Relaxed structures from a DFT study of an adatom of In on free-standing monolayer InSe

They can include metastable forms and reference structures, such as a clean host or a free molecule. Learned potentials proposed many of the starting structures, and made any amorphous part.

A slab (In73Se72, charge +1), relaxed in HSE06:
145
Lattice="24.2335 0 0 -12.1167 20.9868 0 0 0 21" pbc="T T F"
Se 4.046 2.34 6.839
Se 8.082 2.334 6.846
Se 12.117 2.333 6.848
Se 16.153 2.334 6.846
Se 20.188 2.34 6.838
Se 0.001 2.365 6.797
Se -2.022 5.839 6.837
Se 2.022 5.839 6.837
Se 6.061 5.831 6.845
Se 10.098 5.829 6.848
Se 14.136 5.829 6.848
Se 18.173 5.831 6.845
Se -4.038 9.328 6.842
Se 0 9.33 6.84
Se 4.039 9.328 6.842
Se 8.078 9.325 6.845
Se 12.117 9.324 6.846
Se 16.156 9.325 6.845
Se -6.052 12.819 6.836
Se -2.017 12.824 6.839
Se 2.018 12.824 6.84
Se 6.053 12.819 6.837
Se 10.094 12.816 6.839
Se 14.14 12.816 6.838
Se -8.049 16.307 6.798
Se -4.03 16.321 6.837
Se 0 16.323 6.842
Se 4.031 16.321 6.837
Se 8.05 16.307 6.797
Se 12.117 16.306 6.779
Se -10.081 19.83 6.78
Se -6.048 19.823 6.839
Se -2.017 19.822 6.845
Se 2.018 19.822 6.845
Se 6.049 19.823 6.838
Se 10.082 19.83 6.781
In 0.001 0.017 7.983
In -10.083 17.481 7.982
In 10.083 17.481 7.983
In 4.044 0.003 8.06
In 8.09 0.006 8.099
In 12.117 0.003 8.101
In 16.145 0.006 8.098
In 20.19 0.003 8.06
In -2.021 3.51 8.077
In 2.021 3.51 8.078
In 6.069 3.505 8.099
In 10.101 3.5 8.103
In 14.133 3.5 8.103
In 18.165 3.505 8.098
In -4.042 7 8.097
In 0 7.003 8.092
In 4.042 7 8.097
In 8.081 6.995 8.101
In 12.117 6.992 8.103
In 16.154 6.994 8.101
In -6.056 10.489 8.096
In -2.018 10.494 8.095
In 2.019 10.494 8.096
In 6.057 10.489 8.097
In 10.097 10.481 8.099
In 14.137 10.481 8.098
In -8.068 13.984 8.078
In -4.033 13.988 8.091
In 0.001 13.991 8.095
In 4.034 13.988 8.092
In 8.069 13.984 8.078
In 12.117 13.987 8.059
In -6.047 17.485 8.078
In -2.014 17.49 8.097
In 2.015 17.49 8.097
In 6.048 17.485 8.078
In -0.001 0.054 10.772
In -10.052 17.462 10.772
In 10.052 17.463 10.773
In 4.106 0.038 10.867
In 8.096 0.007 10.899
In 12.117 0.003 10.902
In 16.138 0.007 10.899
In 20.128 0.039 10.867
In -2.026 3.51 10.878
In 2.026 3.51 10.878
In 6.074 3.51 10.899
In 10.102 3.501 10.904
In 14.132 3.501 10.904
In 18.16 3.51 10.899
In -4.041 6.999 10.897
In 0 7.001 10.891
In 4.042 6.999 10.897
In 8.081 6.995 10.902
In 12.117 6.991 10.904
In 16.153 6.994 10.901
In -6.056 10.49 10.896
In -2.018 10.494 10.895
In 2.019 10.494 10.896
In 6.057 10.49 10.897
In 10.095 10.475 10.899
In 14.139 10.475 10.899
In 12.117 13.914 10.866
In -8.07 13.98 10.878
In -4.034 13.989 10.891
In 0 13.991 10.895
In 4.035 13.989 10.891
In 8.071 13.981 10.878
In -6.045 17.488 10.878
In -2.015 17.49 10.897
In 2.016 17.49 10.897
In 6.045 17.489 10.878
Se 0 2.314 12.12
Se 4.036 2.335 12.147
Se 20.197 2.336 12.147
Se -2.017 5.825 12.146
Se 2.018 5.825 12.146
Se -6.061 12.83 12.146
Se 6.062 12.83 12.146
Se 10.094 12.826 12.147
Se 14.141 12.826 12.147
Se -8.093 16.332 12.119
Se -4.044 16.324 12.146
Se 4.045 16.324 12.146
Se 8.094 16.333 12.12
Se 12.117 16.352 12.052
Se -10.123 19.806 12.05
Se -6.056 19.817 12.147
Se 6.057 19.817 12.147
Se 10.123 19.806 12.052
Se 8.079 2.332 12.159
Se 12.117 2.331 12.16
Se 16.155 2.333 12.159
Se 6.057 5.832 12.158
Se 10.097 5.83 12.16
Se 14.137 5.83 12.16
Se 18.177 5.832 12.158
Se -4.038 9.328 12.153
Se 0 9.326 12.151
Se 4.038 9.328 12.153
Se 8.075 9.328 12.158
Se 12.117 9.327 12.159
Se 16.159 9.328 12.157
Se -2.02 12.826 12.151
Se 2.021 12.826 12.151
Se 0 16.322 12.153
Se -2.018 19.819 12.158
Se 2.018 19.819 12.158
In 12.117 18.655 14.221

A slab (In73Se72, net moment 1 μB), relaxed in HSE06:
145
Lattice="24.2335 0 0 -12.1167 20.9868 0 0 0 21" pbc="T T F"
Se 4.056 2.342 6.843
Se 20.178 2.341 6.843
Se 0 2.388 6.775
Se 12.117 16.303 6.842
Se -10.049 19.793 6.775
Se 10.049 19.793 6.775
Se 8.086 2.332 6.875
Se 12.116 2.331 6.88
Se 16.147 2.332 6.875
Se -2.025 5.849 6.862
Se 2.025 5.849 6.863
Se 6.063 5.836 6.876
Se 10.099 5.83 6.881
Se 14.134 5.831 6.88
Se 18.17 5.836 6.875
Se -4.04 9.332 6.879
Se 0 9.337 6.874
Se 4.04 9.332 6.88
Se 8.077 9.328 6.881
Se 12.117 9.325 6.88
Se 16.156 9.328 6.88
Se -6.054 12.822 6.879
Se -2.018 12.826 6.88
Se 2.018 12.826 6.88
Se 6.054 12.822 6.879
Se 10.094 12.818 6.875
Se 14.14 12.818 6.875
Se -8.063 16.308 6.862
Se -4.031 16.318 6.874
Se 0 16.321 6.88
Se 4.031 16.318 6.874
Se 8.063 16.308 6.862
Se -6.039 19.816 6.863
Se -2.015 19.819 6.879
Se 2.014 19.819 6.879
Se 6.038 19.815 6.862
In 0 0 7.861
In 4.05 0.003 8.069
In 8.09 0.002 8.129
In 12.117 0.001 8.136
In 16.144 0.002 8.129
In 20.183 0.003 8.069
In 2.028 3.506 8.07
In 6.072 3.506 8.12
In 10.103 3.501 8.134
In 14.13 3.501 8.134
In 18.161 3.506 8.119
In 22.206 3.506 8.069
In 0 7.007 8.117
In 4.047 7.004 8.129
In 8.084 6.999 8.134
In 12.117 6.995 8.136
In 16.15 6.999 8.134
In 20.186 7.004 8.129
In -6.06 10.493 8.136
In -2.02 10.497 8.133
In 2.02 10.497 8.134
In 6.059 10.493 8.137
In 10.097 10.487 8.134
In 14.136 10.487 8.134
In -4.036 13.989 8.133
In 0 13.991 8.135
In 4.036 13.989 8.134
In 8.074 13.979 8.128
In 12.117 13.975 8.119
In 16.159 13.979 8.128
In -6.048 17.483 8.117
In -2.016 17.487 8.134
In 2.016 17.487 8.133
In 6.048 17.483 8.117
In 10.094 17.477 8.068
In 14.139 17.477 8.068
In 0 0.001 10.635
In 4.086 0.035 10.876
In 8.089 0.003 10.932
In 12.117 0.001 10.939
In 16.144 0.003 10.931
In 20.147 0.035 10.876
In 2.073 3.521 10.877
In 6.087 3.514 10.924
In 10.105 3.502 10.937
In 14.129 3.502 10.936
In 18.146 3.514 10.923
In 22.161 3.521 10.876
In 0 7 10.918
In 4.047 7.003 10.932
In 8.085 7 10.937
In 12.117 6.996 10.938
In 16.148 7 10.936
In 20.186 7.003 10.931
In -6.059 10.493 10.938
In -2.019 10.495 10.935
In 2.019 10.495 10.935
In 6.059 10.493 10.939
In 10.097 10.485 10.936
In 14.136 10.485 10.936
In -4.037 13.99 10.935
In 0 13.991 10.937
In 4.037 13.991 10.935
In 8.075 13.98 10.931
In 12.117 13.958 10.923
In 16.158 13.98 10.931
In 10.104 17.43 10.875
In 14.13 17.43 10.875
In -6.054 17.486 10.918
In -2.018 17.488 10.935
In 2.018 17.488 10.935
In 6.054 17.486 10.917
Se -10.153 19.853 12.05
Se 10.153 19.853 12.049
Se 0 2.266 12.052
Se 4.046 2.336 12.166
Se 8.081 2.332 12.189
Se 12.117 2.331 12.195
Se 16.153 2.332 12.189
Se 20.187 2.336 12.166
Se -2.016 5.814 12.17
Se 2.016 5.814 12.171
Se 6.06 5.832 12.189
Se 10.098 5.83 12.194
Se 14.136 5.83 12.194
Se 18.173 5.832 12.188
Se -4.037 9.326 12.192
Se 0 9.319 12.186
Se 4.037 9.326 12.192
Se 8.077 9.328 12.195
Se 12.117 9.327 12.194
Se 16.156 9.328 12.194
Se -6.059 12.828 12.192
Se -2.02 12.825 12.191
Se 2.02 12.825 12.192
Se 6.058 12.828 12.192
Se 10.096 12.822 12.188
Se 14.137 12.822 12.188
Se -8.089 16.333 12.17
Se -4.046 16.327 12.186
Se 0 16.323 12.192
Se 4.046 16.327 12.186
Se 8.089 16.334 12.17
Se 12.117 16.314 12.165
Se -6.073 19.825 12.17
Se -2.022 19.819 12.192
Se 2.022 19.82 12.192
Se 6.073 19.825 12.17
In 12.117 20.981 14.225

A slab (In73Se72, net moment 1 μB), relaxed in HSE06:
145
Lattice="24.2335 0 0 -12.1167 20.9868 0 0 0 21" pbc="T T F"
Se -0.001 2.37 6.826
Se -8.045 16.302 6.825
Se 8.045 16.304 6.83
Se 12.115 16.301 6.809
Se -10.081 19.83 6.806
Se 10.078 19.829 6.809
Se 4.046 2.344 6.869
Se 8.084 2.335 6.882
Se 12.118 2.332 6.888
Se 16.151 2.334 6.887
Se 20.186 2.342 6.874
Se -2.023 5.841 6.875
Se 2.021 5.843 6.872
Se 6.06 5.833 6.882
Se 10.099 5.83 6.888
Se 14.136 5.829 6.89
Se 18.172 5.832 6.886
Se -4.039 9.327 6.883
Se -0.001 9.331 6.879
Se 4.038 9.329 6.881
Se 8.076 9.324 6.884
Se 12.117 9.322 6.886
Se 16.157 9.323 6.886
Se -6.05 12.815 6.875
Se -2.016 12.822 6.879
Se 2.016 12.823 6.88
Se 6.049 12.817 6.876
Se 10.09 12.813 6.875
Se 14.141 12.811 6.874
Se -4.026 16.318 6.872
Se 0.001 16.321 6.881
Se 4.027 16.319 6.876
Se -6.044 19.821 6.868
Se -2.015 19.82 6.882
Se 2.017 19.82 6.884
Se 6.044 19.82 6.876
In -0.001 0.018 8.005
In -10.081 17.478 8.004
In 10.081 17.479 8.01
In 4.045 0.003 8.086
In 8.089 0.005 8.133
In 12.117 0.002 8.14
In 16.144 0.004 8.138
In 20.189 0.003 8.093
In -2.022 3.51 8.112
In 2.021 3.511 8.108
In 6.069 3.505 8.133
In 10.102 3.5 8.142
In 14.133 3.499 8.144
In 18.164 3.505 8.138
In -4.043 6.999 8.138
In 0 7.003 8.13
In 4.041 7 8.134
In 8.08 6.994 8.14
In 12.117 6.991 8.144
In 16.153 6.994 8.143
In -6.057 10.488 8.138
In -2.019 10.493 8.136
In 2.018 10.493 8.136
In 6.056 10.488 8.136
In 10.095 10.48 8.137
In 14.137 10.48 8.138
In -8.068 13.983 8.111
In -4.033 13.987 8.129
In -0.001 13.989 8.136
In 4.032 13.987 8.131
In 8.067 13.983 8.113
In 12.117 13.984 8.093
In -6.046 17.483 8.108
In -2.014 17.488 8.134
In 2.014 17.489 8.137
In 6.046 17.483 8.114
In 0.001 0.055 10.796
In -10.049 17.462 10.796
In 10.047 17.459 10.802
In 4.109 0.04 10.897
In 8.096 0.006 10.936
In 12.116 0.001 10.943
In 16.136 0.005 10.94
In 20.127 0.039 10.904
In -2.025 3.509 10.915
In 2.026 3.509 10.911
In 6.073 3.51 10.936
In 10.102 3.5 10.944
In 14.131 3.499 10.946
In 18.16 3.51 10.941
In -4.041 6.998 10.939
In 0 7 10.931
In 4.04 6.998 10.936
In 8.079 6.993 10.943
In 12.116 6.99 10.946
In 16.153 6.994 10.946
In -6.057 10.489 10.939
In -2.019 10.493 10.938
In 2.018 10.493 10.937
In 6.056 10.489 10.938
In 10.093 10.473 10.94
In 14.14 10.474 10.941
In 12.117 13.913 10.904
In -8.07 13.98 10.914
In -4.035 13.988 10.931
In -0.001 13.989 10.937
In 4.033 13.987 10.933
In 8.069 13.979 10.916
In -6.045 17.488 10.911
In -2.016 17.488 10.936
In 2.014 17.488 10.938
In 6.044 17.487 10.916
Se 12.118 16.357 12.08
Se -10.125 19.804 12.077
Se 10.127 19.804 12.08
Se 0.001 2.311 12.151
Se 4.036 2.335 12.18
Se 8.078 2.331 12.195
Se 12.116 2.33 12.201
Se 16.155 2.331 12.2
Se 20.198 2.336 12.185
Se -2.017 5.823 12.185
Se 2.017 5.823 12.183
Se 6.056 5.831 12.197
Se 10.096 5.829 12.201
Se 14.136 5.829 12.202
Se 18.177 5.832 12.201
Se -4.038 9.328 12.195
Se -0.001 9.325 12.192
Se 4.037 9.327 12.194
Se 8.073 9.326 12.199
Se 12.116 9.326 12.199
Se 16.159 9.327 12.201
Se -6.063 12.83 12.185
Se -2.022 12.825 12.192
Se 2.019 12.825 12.193
Se 6.061 12.828 12.186
Se 10.092 12.825 12.184
Se 14.142 12.825 12.184
Se -8.095 16.334 12.15
Se -4.046 16.324 12.183
Se -0.002 16.321 12.194
Se 4.043 16.323 12.186
Se 8.092 16.331 12.156
Se -6.056 19.816 12.179
Se -2.019 19.817 12.197
Se 2.016 19.817 12.199
Se 6.056 19.816 12.185
In 12.132 18.661 14.194

A slab (In73Se72, charge -1), relaxed in r2SCAN+rVV10:
145
Lattice="24.0428 0 0 -12.0214 20.8217 0 0 0 21" pbc="T T F"
Se -5.924 19.6 6.627
Se 4 2.425 6.665
Se 8.02 2.315 6.784
Se 12.041 2.307 6.816
Se 1.999 5.798 6.845
Se 6.025 5.84 6.781
Se 10.033 5.788 6.8
Se 14.046 5.773 6.835
Se 4.001 9.28 6.825
Se 8.023 9.282 6.806
Se 12.035 9.254 6.833
Se 1.992 12.732 6.841
Se 6.013 12.74 6.841
Se 10.027 12.745 6.831
Se 14.038 12.715 6.848
Se -4.018 16.177 6.836
Se -0.003 16.192 6.831
Se 4.006 16.201 6.846
Se 8.007 16.189 6.816
Se -1.982 19.662 6.813
Se 2.016 19.666 6.844
Se 0.041 2.254 6.926
Se 16.055 2.303 6.86
Se 20.069 2.298 6.88
Se -1.988 5.752 6.88
Se 18.052 5.764 6.862
Se -4.004 9.238 6.866
Se 16.04 9.24 6.853
Se -0.009 9.257 6.85
Se -6.025 12.723 6.865
Se -2.019 12.722 6.855
Se -9.938 19.692 6.913
Se 6.029 19.661 6.856
Se 10.065 19.682 6.904
Se -8.088 16.225 6.976
Se 12.114 16.249 6.994
In 4.225 0.109 8.029
In 5.984 3.489 8.013
In -4.051 20.794 8.033
In 18.065 3.449 8.143
In 2.057 3.459 8.119
In 10.015 3.462 8.066
In 14.034 3.456 8.11
In -3.987 6.918 8.143
In 0.01 6.94 8.133
In 12.029 6.929 8.094
In 16.045 6.923 8.124
In 4.015 6.953 8.087
In 8.028 6.956 8.069
In -6.006 10.406 8.133
In -2.005 10.412 8.133
In 1.998 10.416 8.115
In 6.015 10.417 8.097
In 10.025 10.422 8.091
In 14.035 10.405 8.121
In -4.02 13.888 8.134
In -0.013 13.888 8.117
In 4 13.886 8.113
In 8.022 13.895 8.115
In 12.04 13.88 8.12
In 6.022 17.347 8.121
In -6.008 17.408 8.086
In -2.017 17.355 8.094
In 1.994 17.352 8.113
In 10.002 17.353 8.105
In -0.003 20.819 8.105
In 4.022 20.807 8.129
In -1.95 3.428 8.163
In 16.019 13.882 8.159
In 8.043 20.802 8.158
In -9.98 17.511 8.35
In -11.943 20.769 8.311
In 3.7 0.14 10.786
In 6.005 3.502 10.799
In 10.008 3.451 10.848
In -4.179 20.805 10.824
In -1.925 3.383 10.946
In 14.028 3.449 10.895
In 18.069 3.44 10.928
In 2.067 3.531 10.921
In -3.977 6.904 10.927
In 8.021 6.945 10.851
In 12.024 6.914 10.877
In 16.046 6.912 10.908
In 0.003 6.95 10.916
In 4.025 6.97 10.873
In -6.002 10.394 10.918
In -2.014 10.424 10.917
In 1.992 10.42 10.9
In 6.012 10.419 10.881
In 10.002 10.378 10.875
In 14.033 10.381 10.906
In 11.985 13.74 10.891
In -4.043 13.907 10.918
In -0.026 13.897 10.902
In 3.987 13.885 10.896
In 8.01 13.887 10.904
In 16.009 13.856 10.936
In 5.997 17.344 10.911
In -6.081 17.421 10.876
In -2.048 17.368 10.878
In 1.971 17.355 10.897
In 9.966 17.353 10.869
In -0.061 20.818 10.888
In 3.992 20.804 10.914
In 8.02 20.786 10.946
In 0.79 0.001 11.045
In -10.059 17.438 11.183
Se 10.136 19.693 12.031
Se 7.987 2.309 12.08
Se 6.033 5.81 12.124
Se 10.011 5.766 12.132
Se 11.912 16.049 12.143
Se -6.24 19.744 12.084
Se -2.109 19.692 12.116
Se 0.115 2.317 12.223
Se 12.005 2.313 12.156
Se 16.031 2.301 12.181
Se 20.063 2.285 12.216
Se 4.084 2.417 12.172
Se -1.973 5.744 12.19
Se 14.025 5.766 12.167
Se 18.045 5.762 12.195
Se 2.031 5.857 12.183
Se -3.998 9.232 12.19
Se 8.005 9.242 12.154
Se 12.01 9.226 12.154
Se 16.034 9.225 12.184
Se -0.008 9.274 12.187
Se 4.011 9.281 12.162
Se -6.015 12.7 12.2
Se -2.028 12.745 12.183
Se 1.982 12.737 12.173
Se 5.997 12.729 12.162
Se 9.97 12.659 12.19
Se 14.01 12.675 12.211
Se -7.984 16.149 12.215
Se -4.061 16.24 12.153
Se -0.041 16.213 12.168
Se 3.977 16.196 12.172
Se 7.99 16.187 12.202
Se 5.983 19.645 12.204
Se 1.956 19.668 12.167
Se -10.451 19.217 13.055
In 11.279 18.211 14.373

A slab (In73Se72, charge -1), relaxed in r2SCAN+rVV10:
145
Lattice="24.0428 0 0 -12.0214 20.8217 0 0 0 21" pbc="T T F"
Se 15.939 2.249 6.629
Se 18.04 5.898 6.672
Se 8.002 2.316 6.847
Se 11.999 2.313 6.816
Se 9.997 5.78 6.82
Se 14.02 5.787 6.786
Se 7.992 9.246 6.839
Se -4.004 9.272 6.845
Se 12.005 9.261 6.803
Se 16.013 9.312 6.784
Se 10.004 12.727 6.839
Se -6.007 12.755 6.828
Se 14.015 12.756 6.808
Se -8.017 16.213 6.846
Se -3.996 16.204 6.844
Se 12.013 16.22 6.838
Se 2.014 19.648 6.839
Se -10.009 19.66 6.819
Se -2.002 19.664 6.836
Se -0.044 2.332 6.916
Se 3.99 2.309 6.859
Se 19.952 2.345 6.915
Se -2.045 5.73 6.922
Se 1.972 5.769 6.881
Se 5.982 5.774 6.867
Se -0.016 9.223 6.887
Se 3.987 9.237 6.867
Se -1.994 12.73 6.853
Se 2 12.71 6.87
Se 5.999 12.712 6.86
Se 0.015 16.194 6.859
Se 4.021 16.195 6.871
Se 8.001 16.188 6.852
Se -6.011 19.672 6.854
Se 6.083 19.696 6.979
Se 9.925 19.72 6.995
In 14.068 3.444 8.037
In 17.811 3.582 8.034
In 16.054 6.961 8.019
In 0.017 -0.001 8.109
In 8.024 0.003 8.118
In 12.035 0.006 8.096
In 16.024 0.059 8.089
In 5.995 3.455 8.134
In 10.02 3.47 8.108
In 3.971 6.922 8.147
In 8.003 6.929 8.114
In 12.024 6.935 8.067
In 19.985 6.935 8.123
In -6.02 10.426 8.088
In -2.016 10.413 8.136
In 1.983 10.391 8.147
In 5.993 10.395 8.129
In 10.009 10.402 8.098
In 14.01 10.431 8.07
In -8.02 13.89 8.101
In -4.001 13.888 8.118
In 0.001 13.884 8.136
In 4.002 13.878 8.138
In 8.004 13.879 8.127
In 12.014 13.896 8.096
In -10.024 17.368 8.122
In -6.003 17.356 8.118
In -1.991 17.359 8.121
In 2.016 17.359 8.139
In 9.998 17.353 8.127
In -8.027 20.819 8.128
In 1.982 3.454 8.164
In -0.053 6.896 8.164
In 6.02 17.354 8.164
In 19.999 0.163 8.349
In 21.961 3.425 8.31
In 14.192 3.457 10.828
In 18.328 3.62 10.795
In 12.03 6.925 10.849
In 16.032 6.978 10.805
In 8.046 0.007 10.902
In 12.066 0.019 10.881
In 16.098 0.071 10.88
In 2.006 3.437 10.95
In 6.027 3.454 10.919
In 10.078 3.469 10.891
In -0.081 6.851 10.947
In 3.968 6.913 10.933
In 8.01 6.922 10.898
In 19.974 7.003 10.925
In -6.031 10.444 10.874
In -2.008 10.422 10.918
In 1.973 10.377 10.931
In 5.992 10.384 10.913
In 10.012 10.387 10.882
In 14.015 10.42 10.852
In -8.018 13.891 10.885
In -3.995 13.893 10.903
In 0.01 13.895 10.92
In 3.998 13.866 10.923
In 8.006 13.854 10.912
In 12.037 13.85 10.879
In 10.054 17.214 10.898
In 6.03 17.328 10.941
In -10.012 17.36 10.911
In -5.99 17.355 10.902
In -1.977 17.369 10.906
In 2.039 17.379 10.922
In -11.968 20.819 10.871
In -8.002 20.815 10.919
In 21.233 3.477 11.04
In 20.082 0.085 11.183
Se -0.119 2.346 12.015
Se 12.124 2.342 12.121
Se 16.253 2.396 12.089
Se 14.048 5.783 12.083
Se 12.026 9.239 12.135
Se 16.003 9.286 12.126
Se 4.038 2.294 12.212
Se 8.063 2.32 12.174
Se -2.119 5.787 12.227
Se 1.974 5.757 12.22
Se 6.006 5.774 12.183
Se 10.033 5.786 12.158
Se 17.953 5.896 12.18
Se -0.032 9.213 12.189
Se 3.994 9.235 12.2
Se 8.012 9.238 12.172
Se -4.037 9.33 12.185
Se -1.995 12.745 12.19
Se 1.994 12.705 12.196
Se 6.004 12.697 12.19
Se 10.028 12.699 12.159
Se 14.033 12.713 12.16
Se -6.015 12.753 12.164
Se 8.029 16.148 12.217
Se 12.071 16.131 12.194
Se -8 16.2 12.169
Se -3.984 16.208 12.178
Se 0.024 16.216 12.187
Se 4.011 16.173 12.205
Se 10.131 19.52 12.152
Se 5.983 19.623 12.218
Se -9.993 19.659 12.211
Se -5.98 19.667 12.176
Se -1.962 19.686 12.171
Se 2.057 19.712 12.157
Se 20.477 1.864 13.05
In 22.8 0.88 14.371

A slab (In73Se72, charge -1), relaxed in r2SCAN+rVV10:
145
Lattice="24.0428 0 0 -12.0214 20.8217 0 0 0 21" pbc="T T F"
Se -5.924 19.6 6.63
Se 4 2.425 6.669
Se 8.02 2.314 6.786
Se 12.042 2.307 6.817
Se 1.998 5.799 6.844
Se 6.025 5.839 6.783
Se 10.034 5.788 6.801
Se 14.047 5.773 6.838
Se 4.002 9.281 6.825
Se 8.024 9.283 6.807
Se 12.035 9.254 6.836
Se 1.992 12.731 6.842
Se 6.013 12.74 6.843
Se 10.027 12.747 6.835
Se -4.019 16.176 6.839
Se -0.003 16.191 6.832
Se 4.006 16.2 6.849
Se 8.006 16.188 6.816
Se -1.982 19.662 6.816
Se 2.016 19.666 6.845
Se 0.04 2.256 6.923
Se 16.056 2.303 6.863
Se 20.067 2.297 6.879
Se -1.989 5.751 6.884
Se 18.052 5.764 6.865
Se -4.004 9.237 6.868
Se 16.04 9.24 6.858
Se -0.01 9.257 6.851
Se -6.025 12.722 6.869
Se -2.02 12.722 6.857
Se 14.038 12.716 6.851
Se -9.935 19.694 6.916
Se 6.029 19.66 6.857
Se 10.063 19.682 6.911
Se -8.087 16.224 6.979
Se 12.114 16.249 6.997
In 4.227 0.111 8.037
In 5.985 3.488 8.017
In -4.052 20.793 8.037
In 18.066 3.449 8.145
In 2.055 3.461 8.121
In 10.015 3.462 8.066
In 14.035 3.456 8.112
In -3.987 6.918 8.146
In 0.01 6.94 8.134
In 12.03 6.929 8.095
In 16.045 6.922 8.128
In 4.014 6.953 8.087
In 8.028 6.957 8.069
In -6.006 10.405 8.137
In -2.006 10.411 8.135
In 1.997 10.415 8.116
In 6.015 10.417 8.098
In 10.026 10.423 8.093
In 14.035 10.406 8.125
In -4.021 13.887 8.137
In -0.013 13.887 8.119
In 3.999 13.884 8.115
In 8.021 13.895 8.118
In 12.041 13.88 8.125
In 6.022 17.347 8.123
In -6.008 17.409 8.09
In -2.017 17.354 8.096
In 1.993 17.352 8.114
In 10 17.351 8.108
In -0.003 20.819 8.106
In 4.022 20.805 8.131
In -1.952 3.425 8.163
In 16.019 13.882 8.162
In 8.038 20.804 8.16
In -11.944 20.772 8.311
In -9.98 17.513 8.351
In 3.707 0.141 10.799
In 6.005 3.502 10.803
In 10.009 3.452 10.848
In -4.176 20.805 10.829
In -1.925 3.379 10.946
In 14.028 3.449 10.896
In 18.069 3.44 10.93
In 2.065 3.528 10.923
In -3.977 6.904 10.93
In 0.003 6.949 10.917
In 8.022 6.946 10.851
In 12.025 6.914 10.879
In 16.045 6.911 10.911
In 4.026 6.97 10.872
In -6.002 10.393 10.922
In -2.014 10.423 10.919
In 1.992 10.419 10.901
In 6.012 10.418 10.882
In 10.001 10.377 10.877
In 14.032 10.381 10.91
In 11.984 13.74 10.896
In -4.044 13.907 10.921
In -0.026 13.895 10.904
In 3.986 13.883 10.898
In 8.008 13.886 10.907
In 16.008 13.855 10.939
In 5.997 17.342 10.913
In 9.963 17.348 10.87
In -6.081 17.42 10.881
In -2.048 17.367 10.88
In 1.971 17.354 10.899
In -0.06 20.817 10.889
In 3.991 20.803 10.916
In 8.015 20.787 10.947
In 0.799 0 11.043
In -10.065 17.435 11.185
Se 10.137 19.694 12.019
Se 7.99 2.31 12.083
Se 6.034 5.811 12.124
Se 10.012 5.766 12.133
Se 11.907 16.046 12.148
Se -6.235 19.743 12.092
Se -2.105 19.69 12.119
Se 0.113 2.315 12.225
Se 12.005 2.312 12.157
Se 16.031 2.3 12.181
Se 20.063 2.285 12.218
Se 4.084 2.42 12.179
Se -1.973 5.741 12.189
Se 14.025 5.765 12.17
Se 18.044 5.761 12.198
Se 2.032 5.855 12.183
Se -3.998 9.231 12.194
Se 8.005 9.241 12.157
Se 12.01 9.226 12.157
Se 16.034 9.225 12.188
Se -0.008 9.272 12.188
Se 4.011 9.28 12.163
Se -6.015 12.7 12.204
Se -2.028 12.744 12.185
Se 1.981 12.735 12.175
Se 5.995 12.727 12.165
Se 9.968 12.658 12.192
Se 14.009 12.675 12.216
Se -7.987 16.149 12.217
Se -4.06 16.239 12.156
Se -0.041 16.212 12.17
Se 3.976 16.195 12.173
Se 7.988 16.185 12.206
Se 5.981 19.643 12.207
Se 1.956 19.667 12.17
Se -10.459 19.212 13.056
In 11.261 18.223 14.37
